Relaxed surfaces of AlGe3O8 (Cmmm)

Miller indices refer to the conventional cell with roughly a = 6.2 Å, b = 6.2 Å, c = 5.7 Å. A slab's termination, or an adsorbate's site, needn't be the most stable one. Unless it was free, the lattice is the bulk crystal's, which may come from another functional.

A (310) slab (6 Al, 18 Ge and 48 O atoms), relaxed in r2SCAN+rVV10 with the first 26 atoms held:
72
Lattice="5.7169 0 0 0 9.7849 0 0 0 25.7755" pbc="T T F"
O 1.432 0.781 10.912
O 4.285 0.781 10.912
O 0 5.248 11.126
O 2.858 5.247 11.129
Al 0 1.928 11.299
Ge 2.858 1.928 11.299
O 0 8.393 11.472
O 2.858 8.394 11.469
O 1.432 3.076 11.686
O 4.285 3.076 11.686
Ge 1.417 4.857 12.287
Ge 4.3 4.857 12.287
O 1.432 6.637 12.888
O 4.285 6.637 12.888
O 0 1.32 13.102
O 2.858 1.319 13.105
Al 0 7.785 13.275
Ge 2.858 7.785 13.275
O 0 4.465 13.448
O 2.858 4.466 13.445
O 1.432 8.933 13.662
O 4.285 8.933 13.662
Ge 1.417 0.928 14.263
Ge 4.3 0.928 14.263
O 1.432 2.709 14.864
O 4.285 2.709 14.864
O 4.778 5.023 5.603
O 0.111 4.706 6.087
O 4.255 0.159 6.824
O 1.429 8.653 6.759
O 0.015 3.305 7.034
O 2.981 3.202 7.133
Ge 2.676 9.67 7.437
Al 0.125 9.654 7.461
O 1.401 1.185 7.564
Ge 1.517 2.969 8.226
Ge 4.271 3.197 8.354
O 4.311 4.948 8.749
O 1.462 4.855 8.75
O 2.861 9.218 9.15
O 5.699 9.188 9.149
O 5.695 2.569 9.309
O 2.89 2.567 9.473
Al 0.024 5.894 9.484
Ge 2.846 5.901 9.467
O 1.437 7.07 9.577
O 4.273 7.079 9.573
Ge 1.408 8.822 10.375
Ge 4.305 8.822 10.369
Ge 2.858 3.883 15.081
O 0 7.167 15.148
O 2.858 7.2 15.13
Al 0 3.866 15.185
O 0 0.578 15.479
O 2.858 0.589 15.488
O 1.469 4.876 15.746
O 4.248 4.876 15.746
Ge 1.422 6.67 16.343
Ge 4.294 6.67 16.343
O 0 3.2 17.117
O 1.424 8.546 17.084
O 4.293 8.546 17.084
Ge 2.858 9.601 17.081
Al 0 9.656 17.093
O 0 6.313 17.443
O 2.859 6.366 17.436
O 4.25 0.95 17.895
O 1.467 0.95 17.895
Ge 1.28 2.664 18.277
Ge 4.437 2.664 18.277
O 2.858 3.403 18.447
O 0 2.739 19.532

A (310) slab (6 Al, 18 Ge and 48 O atoms), relaxed in r2SCAN+rVV10 with the first 32 atoms held:
72
Lattice="5.7169 0 0 0 9.7849 0 0 0 26.3358" pbc="T T F"
O 0 3.32 10.912
O 2.858 3.319 10.915
Al 0 0 11.085
Ge 2.858 0 11.085
O 0 6.465 11.258
O 2.858 6.466 11.255
O 1.432 1.148 11.472
O 4.285 1.148 11.472
Ge 1.417 2.928 12.073
Ge 4.3 2.928 12.073
O 1.432 4.709 12.674
O 4.285 4.709 12.674
O 0 9.177 12.888
O 2.858 9.176 12.891
Al 0 5.857 13.061
Ge 2.858 5.857 13.061
O 0 2.537 13.234
O 2.858 2.538 13.231
O 1.432 7.004 13.448
O 4.285 7.004 13.448
Ge 1.417 8.785 14.049
Ge 4.3 8.785 14.049
O 1.432 0.781 14.65
O 4.285 0.781 14.65
O 0 5.248 14.864
O 2.858 5.247 14.867
Al 0 1.928 15.037
Ge 2.858 1.928 15.037
O 0 8.393 15.21
O 2.858 8.394 15.207
O 1.432 3.076 15.424
O 4.285 3.076 15.424
O 0 1.066 6.946
O 2.858 0.994 6.979
Ge 1.422 1.127 8.079
Ge 4.295 1.127 8.079
O 1.441 2.924 8.517
O 4.276 2.924 8.517
O 0 7.304 8.949
O 2.858 7.317 8.964
Al 0 3.93 9.229
Ge 2.858 3.943 9.228
O 0 0.647 9.277
O 2.858 0.647 9.305
O 1.436 5.11 9.33
O 4.281 5.11 9.33
Ge 1.423 6.903 10.045
Ge 4.294 6.903 10.045
O 1.43 8.652 10.708
O 4.287 8.652 10.708
Ge 1.413 4.84 16.006
Ge 4.304 4.84 16.006
O 0 1.269 16.849
O 2.858 1.278 16.836
O 1.438 6.596 16.76
O 4.279 6.596 16.76
Al 0 7.789 16.892
Ge 2.858 7.788 16.897
O 2.858 4.434 17.172
O 0 4.452 17.185
O 1.437 8.796 17.552
O 4.28 8.796 17.552
Ge 1.424 0.858 18.068
Ge 4.293 0.858 18.068
O 1.426 2.642 18.746
O 4.291 2.642 18.746
Al 0 3.901 18.912
Ge 2.858 3.913 18.922
O 0 0.51 19.186
O 2.858 0.515 19.171
O 1.446 4.78 19.587
O 4.271 4.78 19.587

A (100) slab (4 Al, 12 Ge and 32 O atoms), relaxed in r2SCAN+rVV10:
48
Lattice="5.7169 0 0 0 6.181 0 0 0 25.7547" pbc="T T F"
O 0 0 6.905
O 2.858 0 6.922
O 1.436 1.924 8.028
O 4.281 1.924 8.028
O 1.436 4.257 8.028
O 4.281 4.257 8.028
Ge 1.423 0 8.067
Ge 4.294 0 8.067
Al 0 3.09 8.328
Ge 2.858 3.09 8.325
O 0 0 9.354
O 2.858 0 9.372
O 0 3.09 10.123
O 2.858 3.09 10.122
Al 0 0 11.256
Ge 2.858 0 11.257
O 1.432 1.215 11.292
O 4.285 1.215 11.292
O 1.432 4.966 11.292
O 4.285 4.966 11.292
Ge 1.411 3.09 11.373
Ge 4.306 3.09 11.373
O 0 3.09 12.576
O 2.858 3.09 12.564
O 0 0 13.178
O 2.858 0 13.191
Ge 1.411 0 14.381
Ge 4.306 0 14.381
O 1.432 1.875 14.462
O 4.285 1.875 14.462
Al 0 3.09 14.499
Ge 2.858 3.09 14.498
O 1.432 4.306 14.462
O 4.285 4.306 14.462
O 0 0 15.632
O 2.858 0 15.633
O 0 3.09 16.401
O 2.858 3.09 16.383
Al 0 0 17.427
Ge 2.858 0 17.43
O 1.436 1.167 17.727
O 4.281 1.167 17.727
Ge 1.423 3.09 17.688
Ge 4.294 3.09 17.688
O 1.436 5.014 17.727
O 4.281 5.014 17.727
O 0 3.09 18.849
O 2.858 3.09 18.832

A (010) slab (4 Al, 12 Ge and 32 O atoms), relaxed in r2SCAN+rVV10:
48
Lattice="5.7169 0 0 0 6.256 0 0 0 25.6142" pbc="T T F"
O 1.442 0 6.921
O 4.275 0 6.921
Ge 2.858 0 8.046
O 0 1.947 7.982
O 2.858 1.964 7.966
O 0 4.309 7.982
O 2.858 4.292 7.966
Al 0 0 8.058
Ge 1.416 3.128 8.311
Ge 4.301 3.128 8.311
O 1.437 0 9.336
O 4.28 0 9.336
O 1.435 3.128 10.082
O 4.282 3.128 10.082
Ge 1.415 0 11.207
Ge 4.302 0 11.207
O 0 1.229 11.233
O 2.858 1.228 11.24
O 0 5.027 11.233
O 2.858 5.028 11.24
Al 0 3.128 11.323
Ge 2.858 3.128 11.344
O 1.428 3.128 12.507
O 4.289 3.128 12.507
O 1.428 0 13.107
O 4.289 0 13.107
Al 0 0 14.292
Ge 2.858 0 14.27
O 0 1.899 14.381
O 2.858 1.9 14.374
Ge 1.415 3.128 14.407
Ge 4.302 3.128 14.407
O 0 4.357 14.381
O 2.858 4.356 14.374
O 1.435 0 15.532
O 4.282 0 15.532
O 1.437 3.128 16.279
O 4.28 3.128 16.279
Ge 1.416 0 17.303
Ge 4.301 0 17.303
O 0 1.181 17.632
O 2.858 1.164 17.648
Al 0 3.128 17.556
Ge 2.858 3.128 17.569
O 0 5.075 17.632
O 2.858 5.092 17.648
O 1.442 3.128 18.693
O 4.275 3.128 18.693

A (110) slab (3 Al, 9 Ge and 24 O atoms), relaxed in r2SCAN+rVV10 with the first 16 atoms held:
36
Lattice="4.3972 0 0 0 5.7169 0 0 0 26.6352" pbc="T T F"
O 3.546 1.432 10.881
O 3.546 4.285 10.881
O 1.354 0 11.357
O 1.356 2.858 11.359
Ge 2.225 1.417 12.218
Ge 2.225 4.3 12.218
O 3.097 0 13.079
O 3.095 2.858 13.077
O 0.904 1.432 13.555
O 0.904 4.285 13.555
Al 0.053 0 14.417
Ge 0.053 2.858 14.417
O 3.599 1.432 15.278
O 3.599 4.285 15.278
O 1.407 0 15.754
O 1.409 2.858 15.756
O 1.564 0 6.841
O 1.635 2.858 6.838
Ge 2.098 1.422 7.856
Ge 2.098 4.295 7.856
O 3.149 0 8.601
O 3.161 2.858 8.63
O 0.875 1.431 9.18
O 0.875 4.286 9.18
Al 0.006 0 10.031
Ge 4.395 2.858 10.037
Ge 2.286 1.414 16.593
Ge 2.286 4.303 16.593
O 3.159 0 17.468
O 3.16 2.858 17.458
O 1.041 1.427 17.997
O 1.041 4.29 17.997
Al 0.029 0 18.757
Ge 0.022 2.858 18.773
O 3.985 1.445 19.782
O 3.985 4.272 19.782
